Relaxed structures: Fm-3m Pt(111) on Fm-3m DyH2(111)

7 cells of Pt(111) on 4 of DyH2(111), with [12-3] along [10-1]; the film is strained by −0.7% and −0.7% in the plane and +1.2% along its normal. The learned potential PET-MAD placed the film on the substrate, for up to three pairs of terminations. DFT then relaxed up to 6 Å on each side of the interface, with the rest of the substrate held and the rest of the film rigid, and the same atoms of each slab alone.

The interface (Dy16H32Pt42), relaxed in r2SCAN+rVV10:
90
Lattice="7.309 0 0 -3.6545 6.3298 0 0 0 38.4" pbc="T T F"
H -0.006 2.114 7.323
H 3.648 2.114 7.323
H -1.833 5.279 7.323
H 1.821 5.279 7.323
Dy 1.82 3.162 8.254
Dy 5.474 3.162 8.254
Dy -0.007 6.326 8.254
Dy 3.647 6.326 8.254
H 1.816 1.052 8.934
H 5.47 1.052 8.934
H -0.012 4.217 8.934
H 3.643 4.217 8.934
H 1.819 3.164 10.443
H 5.473 3.164 10.443
H -0.008 6.329 10.443
H 3.646 6.329 10.443
Dy 1.821 1.052 11.222
Dy 5.475 1.052 11.222
Dy -0.007 4.216 11.222
Dy 3.648 4.216 11.222
H -0.008 2.109 11.969
H 3.646 2.109 11.969
H -1.835 5.274 11.969
H 1.819 5.274 11.969
H 5.469 1.049 13.413
H 1.827 1.056 13.414
H -0.001 4.213 13.416
H 3.645 4.212 13.401
Dy -0.018 2.091 14.215
Dy 3.656 2.119 14.228
Dy -1.841 5.269 14.187
Dy 1.826 5.273 14.216
H -1.828 3.167 14.812
H 1.805 3.154 14.777
H -0.005 6.325 14.803
H 3.654 6.324 14.802
H 3.604 4.216 15.727
H 1.848 1.048 15.821
H 5.506 1.062 15.801
H -0.015 4.203 15.842
H -1.859 5.247 16.37
H 1.782 5.296 16.446
H 0.008 2.064 16.457
H 3.703 2.12 16.464
Dy 3.554 0.003 17.108
Dy -1.739 3.2 17.128
Dy 1.829 3.161 17.06
Dy 3.647 6.239 17.107
Pt 0.263 3.584 19.346
Pt 2.936 4.434 19.336
Pt -1.811 5.343 19.325
Pt 2.368 1.68 19.365
Pt -0.234 0.889 19.582
Pt 0.866 6.243 19.595
Pt 4.947 2.614 19.653
Pt 1.335 0.516 21.83
Pt 1.849 3.228 21.785
Pt 4.448 4.148 21.849
Pt -0.242 5.028 21.83
Pt 3.912 1.397 21.899
Pt -0.76 2.354 21.897
Pt 2.4 5.931 21.88
Pt 0.811 2.019 24.144
Pt 3.407 2.924 24.149
Pt 1.327 4.723 24.139
Pt 2.887 0.202 24.157
Pt 5.503 1.111 24.175
Pt -1.283 3.832 24.161
Pt 3.941 5.633 24.155
Pt -0.245 0.806 26.425
Pt 2.365 1.711 26.425
Pt 4.976 2.615 26.425
Pt 0.277 3.519 26.425
Pt 2.887 4.423 26.425
Pt -1.811 5.328 26.425
Pt 0.799 6.232 26.425
Pt 1.321 0.503 28.7
Pt 3.931 1.408 28.7
Pt -0.767 2.312 28.7
Pt 1.843 3.216 28.7
Pt 4.453 4.12 28.7
Pt -0.245 5.025 28.7
Pt 2.365 5.929 28.7
Pt 2.885 0.205 31.014
Pt 5.496 1.109 31.014
Pt 0.797 2.013 31.014
Pt 3.407 2.917 31.014
Pt -1.291 3.822 31.014
Pt 1.319 4.726 31.014
Pt 3.929 5.63 31.014

The strained slab of Fm-3m Pt(111) alone (Pt42), relaxed in r2SCAN+rVV10:
42
Lattice="7.309 0 0 -3.6545 6.3298 0 0 0 25.6" pbc="T T F"
Pt -0.237 0.808 7.073
Pt 2.373 1.713 7.073
Pt 4.983 2.617 7.073
Pt 0.285 3.521 7.073
Pt 2.895 4.425 7.073
Pt -1.804 5.33 7.073
Pt 0.807 6.234 7.073
Pt 1.328 0.505 9.388
Pt 3.939 1.409 9.388
Pt -0.76 2.313 9.388
Pt 1.85 3.218 9.388
Pt 4.461 4.122 9.388
Pt -0.238 5.026 9.388
Pt 2.372 5.93 9.388
Pt 2.894 0.203 11.663
Pt 5.504 1.107 11.663
Pt 0.805 2.011 11.663
Pt 3.416 2.915 11.663
Pt -1.283 3.82 11.663
Pt 1.327 4.724 11.663
Pt 3.938 5.628 11.663
Pt -0.236 0.805 13.937
Pt 2.374 1.709 13.937
Pt 4.984 2.613 13.937
Pt 0.286 3.517 13.937
Pt 2.896 4.422 13.937
Pt -1.803 5.326 13.937
Pt 0.808 6.23 13.937
Pt 1.329 0.502 16.212
Pt 3.94 1.406 16.212
Pt -0.759 2.31 16.212
Pt 1.851 3.214 16.212
Pt 4.462 4.119 16.212
Pt -0.237 5.023 16.212
Pt 2.374 5.927 16.212
Pt 2.894 0.203 18.527
Pt 5.504 1.107 18.527
Pt 0.806 2.011 18.527
Pt 3.416 2.916 18.527
Pt -1.283 3.82 18.527
Pt 1.328 4.724 18.527
Pt 3.938 5.628 18.527
